Relaxed structures from a DFT study of Zn on Mo's site at the top of the slip by 1/2[11-1] on (112) in Mo (Im-3m)

They can include metastable forms and reference structures, such as a clean host or a free molecule. Learned potentials proposed many of the starting structures, and made any amorphous part.

A guest at one site (Mo101Zn), relaxed in r2SCAN with the slip held:
102
Lattice="0 -8.9119 0 8.1861 4.4559 0 0.6458 -2.228 22.0509" pbc="T T T"
Mo 0.91 -6.685 0.55
Mo 3.637 -6.684 0.548
Mo 0.91 -2.228 0.548
Mo 3.637 -2.228 0.548
Mo 6.366 -2.228 0.546
Mo 6.369 2.23 0.548
Mo 1.818 -4.456 1.836
Mo 4.551 -4.457 1.839
Mo 7.274 -4.456 1.836
Mo 1.82 -0.001 1.84
Mo 4.547 0 1.833
Mo 7.277 0.001 1.838
Mo 2.729 -6.685 3.126
Mo 2.731 -2.228 3.127
Mo 5.457 -2.227 3.129
Mo 8.185 -2.229 3.124
Mo 5.457 2.227 3.13
Mo 8.185 2.229 3.125
Mo 0.907 -8.912 4.41
Mo 0.91 -4.456 4.419
Mo 3.636 -4.455 4.41
Mo 6.373 -4.456 4.427
Mo 3.639 0 4.409
Mo 6.366 0 4.413
Mo 1.818 -6.678 5.702
Mo 4.548 -6.681 5.704
Mo 1.817 -2.233 5.702
Mo 4.549 -2.231 5.706
Mo 7.277 -2.235 5.702
Mo 7.277 2.234 5.703
Mo 2.729 -4.456 6.978
Mo 5.428 -4.456 6.98
Mo 8.207 -4.455 6.999
Mo 2.739 0 6.957
Mo 5.462 0 6.974
Mo 8.179 0 6.964
Mo 0.917 -6.66 8.281
Mo 3.62 -6.72 8.293
Mo 0.919 -2.251 8.28
Mo 3.619 -2.193 8.29
Mo 6.378 -2.235 8.257
Mo 6.377 2.235 8.255
Zn 1.814 -8.913 9.464
Mo 1.826 -4.457 9.537
Mo 4.547 -4.454 9.544
Mo 7.229 -4.461 9.529
Mo 4.625 0.004 9.52
Mo 7.246 0 9.546
Mo 1.543 -6.73 10.988
Mo 1.529 -2.185 10.986
Mo 7.022 -2.239 11.032
Mo 7.022 2.239 11.035
Mo 4.295 -6.645 11.056
Mo 4.293 -2.264 11.055
Mo 2.457 -8.912 12.251
Mo 2.469 -4.456 12.319
Mo 5.196 -4.455 12.326
Mo 7.906 -4.456 12.344
Mo 5.179 -0.001 12.29
Mo 7.954 0 12.3
Mo 0.65 -6.685 13.588
Mo 3.371 -6.686 13.595
Mo 6.103 -6.693 13.608
Mo 0.649 -2.228 13.59
Mo 3.37 -2.226 13.594
Mo 6.103 -2.218 13.606
Mo 1.557 -8.911 14.866
Mo 1.558 -4.457 14.867
Mo 4.286 -4.456 14.873
Mo 7.013 -4.455 14.876
Mo 4.276 -0.001 14.852
Mo 7.014 0 14.861
Mo 2.464 -6.683 16.155
Mo 5.193 -6.686 16.158
Mo 2.464 -2.228 16.155
Mo 5.192 -2.226 16.157
Mo 7.924 -2.228 16.159
Mo 7.924 2.227 16.16
Mo 0.647 -8.912 17.446
Mo 3.374 -8.912 17.447
Mo 0.645 -4.455 17.444
Mo 3.374 -4.456 17.446
Mo 6.103 -0.001 17.445
Mo 6.104 -4.456 17.451
Mo 1.554 -6.684 18.736
Mo 4.284 -6.685 18.735
Mo 7.013 -6.684 18.738
Mo 1.555 -2.228 18.736
Mo 4.285 -2.227 18.736
Mo 7.013 -2.228 18.737
Mo 2.465 -8.911 20.024
Mo 2.465 -4.456 20.025
Mo 5.193 -4.457 20.023
Mo 7.923 -4.456 20.026
Mo 5.195 0 20.024
Mo 7.921 0 20.025
Mo 0.646 -6.684 21.31
Mo 3.375 -6.684 21.31
Mo 6.101 -6.684 21.31
Mo 0.648 -2.228 21.313
Mo 3.374 -2.228 21.31
Mo 6.103 -2.228 21.313

A guest at one site (Mo101Zn), relaxed in r2SCAN with the slip held:
102
Lattice="0 -8.9119 0 8.1861 4.4559 0 0.6458 -2.228 22.0509" pbc="T T T"
Mo 3.64 -6.684 0.544
Mo 0.907 -2.228 0.547
Mo 3.64 -2.227 0.549
Mo 6.363 -2.228 0.545
Mo 6.368 2.229 0.549
Mo 0.911 -6.685 0.55
Mo 1.821 -4.457 1.836
Mo 4.545 -4.458 1.834
Mo 7.277 -4.455 1.834
Mo 1.821 0 1.837
Mo 4.545 0.002 1.835
Mo 7.277 -0.001 1.834
Mo 2.724 -6.684 3.127
Mo 2.728 -2.229 3.121
Mo 5.468 -2.228 3.135
Mo 8.181 -2.228 3.115
Mo 5.456 2.228 3.126
Mo 8.188 2.227 3.129
Mo 0.908 -8.919 4.41
Mo 3.642 -4.451 4.406
Mo 0.908 -4.449 4.41
Mo 6.365 -4.448 4.409
Mo 3.643 -0.007 4.407
Mo 6.364 -0.007 4.408
Mo 1.825 -6.684 5.663
Mo 4.552 -6.684 5.697
Mo 1.824 -2.228 5.7
Mo 4.526 -2.228 5.701
Mo 7.302 -2.228 5.736
Mo 7.26 2.229 5.694
Mo 2.724 -4.487 6.979
Mo 5.461 -4.453 6.962
Mo 8.187 -4.473 6.968
Mo 2.723 0.032 6.977
Mo 5.462 -0.002 6.962
Mo 8.187 0.016 6.966
Mo 6.32 -2.228 8.247
Zn 0.916 -6.685 8.272
Mo 3.664 -6.682 8.261
Mo 0.913 -2.228 8.257
Mo 3.644 -2.228 8.255
Mo 6.372 2.227 8.261
Mo 4.527 -4.457 9.545
Mo 1.84 -4.416 9.548
Mo 7.275 -4.409 9.502
Mo 7.269 -0.05 9.506
Mo 4.527 0 9.544
Mo 1.851 -8.948 9.551
Mo 1.58 -6.679 10.967
Mo 4.297 -6.687 11.05
Mo 4.262 -2.227 11.031
Mo 7.035 2.229 11.008
Mo 1.543 -2.228 11.064
Mo 6.987 -2.232 11.051
Mo 2.459 -8.903 12.307
Mo 2.461 -4.466 12.306
Mo 5.194 -4.465 12.325
Mo 7.925 -4.448 12.312
Mo 5.199 0.008 12.325
Mo 7.924 -0.006 12.312
Mo 0.65 -6.684 13.593
Mo 3.369 -6.685 13.59
Mo 6.112 -6.683 13.597
Mo 0.645 -2.229 13.607
Mo 3.372 -2.228 13.605
Mo 6.098 -2.227 13.599
Mo 1.554 -8.909 14.873
Mo 1.553 -4.458 14.872
Mo 4.285 -4.457 14.874
Mo 7.015 -4.455 14.875
Mo 4.284 0.002 14.872
Mo 7.014 -0.003 14.877
Mo 2.465 -6.683 16.158
Mo 5.194 -6.685 16.158
Mo 2.465 -2.227 16.159
Mo 5.193 -2.23 16.16
Mo 7.923 -2.227 16.156
Mo 7.922 2.228 16.161
Mo 0.645 -8.911 17.45
Mo 3.374 -4.457 17.45
Mo 6.103 0 17.449
Mo 3.375 -8.913 17.452
Mo 0.646 -4.456 17.451
Mo 6.103 -4.455 17.45
Mo 1.555 -6.684 18.736
Mo 4.285 -6.684 18.737
Mo 7.011 -6.685 18.738
Mo 1.555 -2.228 18.736
Mo 4.285 -2.228 18.737
Mo 7.013 -2.227 18.739
Mo 2.465 -8.911 20.023
Mo 2.465 -4.456 20.025
Mo 5.192 -4.457 20.024
Mo 7.925 -4.456 20.026
Mo 5.193 0 20.028
Mo 7.923 0 20.025
Mo 0.646 -6.684 21.313
Mo 3.373 -6.684 21.31
Mo 6.106 -6.683 21.31
Mo 0.646 -2.227 21.312
Mo 3.372 -2.229 21.309
Mo 6.104 -2.228 21.309

A guest at one site (Mo101Zn), relaxed in r2SCAN with the slip held:
102
Lattice="0 -8.9119 0 8.1861 4.4559 0 0.6458 -2.228 22.0509" pbc="T T T"
Mo 0.91 -6.685 0.548
Mo 0.91 -2.227 0.547
Mo 6.365 -2.226 0.547
Mo 6.366 2.226 0.548
Mo 3.64 -6.684 0.551
Mo 3.639 -2.228 0.55
Mo 1.818 -4.455 1.839
Mo 4.549 -4.457 1.834
Mo 7.285 -4.456 1.848
Mo 1.815 0.001 1.828
Mo 4.545 0 1.838
Mo 7.275 0 1.841
Mo 2.729 -6.679 3.12
Mo 2.729 -2.233 3.12
Mo 5.462 -2.234 3.121
Mo 8.181 -2.234 3.117
Mo 5.462 2.233 3.12
Mo 8.181 2.235 3.117
Mo 0.925 -8.913 4.444
Mo 0.903 -4.455 4.408
Mo 3.645 -4.456 4.408
Mo 6.34 -4.456 4.417
Mo 3.643 0 4.375
Mo 6.373 0 4.409
Mo 4.541 -6.717 5.715
Mo 1.818 -6.65 5.677
Mo 1.82 -2.26 5.678
Mo 4.539 -2.196 5.713
Mo 7.285 -2.228 5.693
Mo 7.284 2.227 5.692
Mo 2.734 -4.455 6.969
Mo 5.455 -4.456 6.972
Mo 8.146 -4.456 6.952
Zn 2.725 -0.001 6.957
Mo 5.493 0 6.972
Mo 8.19 0 6.976
Mo 0.923 -6.714 8.226
Mo 0.915 -2.197 8.226
Mo 3.631 -6.663 8.269
Mo 3.637 -2.249 8.273
Mo 6.36 -2.223 8.262
Mo 6.363 2.223 8.265
Mo 1.79 -8.915 9.537
Mo 1.835 -4.454 9.537
Mo 4.582 -4.459 9.538
Mo 7.285 -4.451 9.538
Mo 4.474 -0.001 9.475
Mo 7.321 -0.001 9.535
Mo 1.549 -6.692 11.029
Mo 4.298 -6.702 11.032
Mo 1.561 -2.223 11.029
Mo 4.291 -2.213 11.033
Mo 7.007 -2.235 11.042
Mo 6.999 2.241 11.041
Mo 2.457 -8.912 12.315
Mo 2.47 -4.457 12.31
Mo 5.189 -4.455 12.323
Mo 7.925 -4.456 12.319
Mo 5.194 0.002 12.301
Mo 7.926 -0.001 12.311
Mo 0.645 -6.683 13.604
Mo 3.374 -6.686 13.598
Mo 6.104 -6.686 13.607
Mo 0.645 -2.229 13.602
Mo 3.376 -2.225 13.599
Mo 6.102 -2.226 13.605
Mo 1.555 -8.912 14.875
Mo 1.558 -4.455 14.873
Mo 4.286 -4.456 14.876
Mo 7.01 -4.457 14.875
Mo 4.283 0 14.877
Mo 7.012 0 14.871
Mo 2.464 -6.683 16.162
Mo 5.193 -6.684 16.161
Mo 2.464 -2.229 16.162
Mo 5.193 -2.226 16.163
Mo 7.924 -2.229 16.163
Mo 7.925 2.228 16.164
Mo 0.645 -4.457 17.45
Mo 3.374 -4.457 17.45
Mo 0.645 -8.911 17.453
Mo 3.374 -8.91 17.452
Mo 6.104 -4.457 17.451
Mo 6.105 -0.001 17.451
Mo 1.555 -6.684 18.739
Mo 4.285 -6.684 18.739
Mo 7.012 -6.685 18.739
Mo 1.557 -2.227 18.74
Mo 4.285 -2.228 18.737
Mo 7.011 -2.227 18.741
Mo 2.465 -8.913 20.027
Mo 2.464 -4.455 20.025
Mo 5.193 -4.457 20.024
Mo 7.924 -4.457 20.025
Mo 5.192 0.001 20.026
Mo 7.924 0.001 20.025
Mo 0.646 -6.683 21.312
Mo 3.374 -6.683 21.313
Mo 6.104 -6.683 21.314
Mo 0.643 -2.228 21.312
Mo 3.375 -2.228 21.317
Mo 6.105 -2.229 21.31

A guest at one site (Mo101Zn), relaxed in r2SCAN with the slip held:
102
Lattice="0 -8.9119 0 8.1861 4.4559 0 0.6458 -2.228 22.0509" pbc="T T T"
Zn 0.911 -6.682 0.543
Mo 3.671 -6.684 0.547
Mo 0.909 -2.228 0.544
Mo 3.641 -2.229 0.541
Mo 6.334 -2.229 0.542
Mo 6.363 2.228 0.549
Mo 4.537 -4.455 1.837
Mo 1.82 -4.426 1.842
Mo 7.286 -4.422 1.812
Mo 1.82 -0.032 1.842
Mo 4.536 0 1.835
Mo 7.287 -0.033 1.813
Mo 2.704 -6.683 3.082
Mo 2.736 -2.227 3.118
Mo 5.451 -2.228 3.117
Mo 8.186 -2.228 3.144
Mo 5.485 2.228 3.109
Mo 8.182 2.227 3.119
Mo 0.909 -8.918 4.407
Mo 3.642 -4.463 4.406
Mo 6.363 -4.46 4.405
Mo 0.91 -4.449 4.407
Mo 3.643 0.007 4.407
Mo 6.363 0.005 4.404
Mo 1.824 -6.684 5.696
Mo 4.539 -6.684 5.677
Mo 1.822 -2.228 5.686
Mo 4.549 -2.228 5.685
Mo 7.276 -2.228 5.687
Mo 7.277 2.228 5.692
Mo 2.728 -4.458 6.962
Mo 5.459 -4.453 6.962
Mo 8.185 -4.455 6.96
Mo 2.729 0.001 6.964
Mo 5.459 -0.002 6.963
Mo 8.185 -0.001 6.959
Mo 0.908 -6.684 8.246
Mo 6.365 2.227 8.245
Mo 3.645 -6.683 8.25
Mo 0.909 -2.228 8.252
Mo 3.637 -2.228 8.253
Mo 6.366 -2.228 8.256
Mo 1.82 -8.908 9.529
Mo 1.819 -4.457 9.533
Mo 4.546 -4.457 9.531
Mo 7.275 -4.457 9.536
Mo 4.55 -0.002 9.538
Mo 7.277 0.001 9.534
Mo 1.553 -6.683 11.038
Mo 4.278 -6.68 11.039
Mo 1.56 -2.227 11.036
Mo 4.288 -2.232 11.037
Mo 7.009 -2.226 11.04
Mo 7.016 2.225 11.037
Mo 2.466 -8.914 12.312
Mo 2.463 -4.454 12.32
Mo 5.194 -4.456 12.317
Mo 7.925 -4.457 12.317
Mo 5.19 -0.001 12.322
Mo 7.925 0.001 12.319
Mo 0.645 -6.685 13.608
Mo 3.374 -6.683 13.604
Mo 6.104 -6.683 13.604
Mo 0.645 -2.227 13.608
Mo 3.375 -2.229 13.606
Mo 6.105 -2.228 13.605
Mo 1.558 -8.912 14.881
Mo 1.554 -4.456 14.878
Mo 4.287 -4.456 14.881
Mo 7.009 -4.456 14.88
Mo 4.285 0 14.874
Mo 7.011 0 14.878
Mo 2.467 -6.684 16.168
Mo 5.191 -6.686 16.166
Mo 2.466 -2.228 16.168
Mo 5.191 -2.227 16.167
Mo 7.924 -2.23 16.166
Mo 7.924 2.231 16.165
Mo 0.641 -8.912 17.448
Mo 3.372 -8.913 17.457
Mo 0.645 -4.455 17.46
Mo 3.375 -4.456 17.453
Mo 6.112 -4.457 17.467
Mo 6.103 0 17.46
Mo 1.556 -6.678 18.74
Mo 4.289 -6.679 18.74
Mo 7.008 -6.675 18.739
Mo 1.554 -2.235 18.74
Mo 4.289 -2.233 18.741
Mo 7.008 -2.236 18.738
Mo 2.467 -8.912 19.994
Mo 2.471 -4.455 20.025
Mo 5.168 -4.456 20.036
Mo 5.198 0 20.026
Mo 7.914 -0.001 20.028
Mo 7.944 -4.456 20.063
Mo 0.646 -6.652 21.298
Mo 3.365 -6.717 21.33
Mo 6.113 -6.686 21.307
Mo 0.647 -2.258 21.299
Mo 3.363 -2.194 21.329
Mo 6.113 -2.228 21.308

A guest at one site (Mo101Zn), relaxed in r2SCAN with the slip held:
102
Lattice="0 -8.9119 0 8.1861 4.4559 0 0.6458 -2.228 22.0509" pbc="T T T"
Mo 3.628 -6.684 0.548
Mo 3.628 -2.227 0.55
Mo 6.376 -2.193 0.525
Mo 6.378 2.194 0.526
Mo 0.91 -6.716 0.556
Mo 0.909 -2.197 0.555
Mo 1.797 -4.456 1.794
Mo 4.575 -4.456 1.821
Mo 7.271 -4.456 1.832
Mo 1.826 0.001 1.829
Mo 4.542 0 1.831
Mo 7.275 -0.001 1.858
Mo 2.734 -6.676 3.119
Mo 2.733 -2.236 3.12
Mo 5.453 -2.234 3.118
Mo 8.185 -2.235 3.119
Mo 5.453 2.233 3.117
Mo 8.186 2.235 3.118
Mo 0.912 -8.913 4.399
Mo 0.913 -4.456 4.41
Mo 3.63 -4.455 4.391
Mo 6.366 -4.456 4.405
Mo 3.639 -0.001 4.399
Mo 6.37 0.001 4.401
Mo 1.819 -6.682 5.691
Mo 4.549 -6.686 5.691
Mo 1.819 -2.23 5.691
Mo 4.55 -2.226 5.691
Mo 7.275 -2.228 5.689
Mo 7.275 2.228 5.689
Mo 2.732 -4.457 6.961
Mo 5.455 -4.456 6.959
Mo 8.187 -4.456 6.963
Mo 2.73 0 6.963
Mo 5.457 0 6.966
Mo 8.182 0 6.96
Mo 0.909 -6.683 8.25
Mo 3.638 -6.682 8.255
Mo 0.912 -2.229 8.25
Mo 3.637 -2.231 8.255
Mo 6.367 -2.229 8.257
Mo 6.367 2.231 8.255
Mo 1.821 -8.911 9.53
Mo 1.814 -4.456 9.532
Mo 4.544 -4.456 9.534
Mo 7.277 -4.459 9.533
Mo 4.551 0.001 9.53
Mo 7.279 0.002 9.536
Mo 1.553 -6.686 11.034
Mo 4.281 -6.685 11.04
Mo 1.555 -2.225 11.038
Mo 4.287 -2.227 11.036
Mo 7.017 -2.228 11.038
Mo 7.011 2.227 11.04
Mo 2.465 -8.915 12.315
Mo 2.465 -4.454 12.314
Mo 5.195 -4.453 12.315
Mo 7.92 -4.454 12.32
Mo 5.193 -0.002 12.315
Mo 7.923 -0.001 12.32
Mo 0.65 -6.684 13.61
Mo 3.375 -6.684 13.604
Mo 6.102 -6.684 13.607
Mo 0.644 -2.228 13.608
Mo 3.377 -2.228 13.611
Mo 6.099 -2.227 13.609
Mo 1.557 -8.912 14.881
Mo 1.557 -4.455 14.881
Mo 4.282 -4.458 14.879
Mo 7.013 -4.454 14.879
Mo 4.283 0.002 14.879
Mo 7.013 -0.002 14.88
Mo 2.462 -6.685 16.17
Mo 5.193 -6.683 16.172
Mo 2.466 -2.227 16.165
Mo 5.202 -2.229 16.18
Mo 7.919 -2.228 16.16
Mo 7.92 2.229 16.172
Mo 0.646 -8.919 17.452
Mo 3.379 -8.917 17.453
Mo 3.379 -4.45 17.452
Mo 0.647 -4.449 17.452
Mo 6.098 -4.448 17.451
Mo 6.098 -0.008 17.451
Mo 1.557 -6.683 18.712
Mo 4.29 -6.684 18.74
Mo 7.005 -6.685 18.742
Mo 1.561 -2.227 18.738
Mo 4.257 -2.228 18.749
Mo 7.034 -2.228 18.776
Mo 2.454 -8.878 20.045
Mo 2.456 -4.491 20.045
Mo 5.204 -4.457 20.02
Mo 7.922 -4.487 20.015
Mo 5.204 0 20.022
Mo 7.922 0.032 20.014
Zn 0.646 -6.684 21.311
Mo 3.408 -6.684 21.313
Mo 6.098 -6.683 21.316
Mo 0.646 -2.228 21.311
Mo 3.38 -2.228 21.306
Mo 6.069 -2.228 21.308
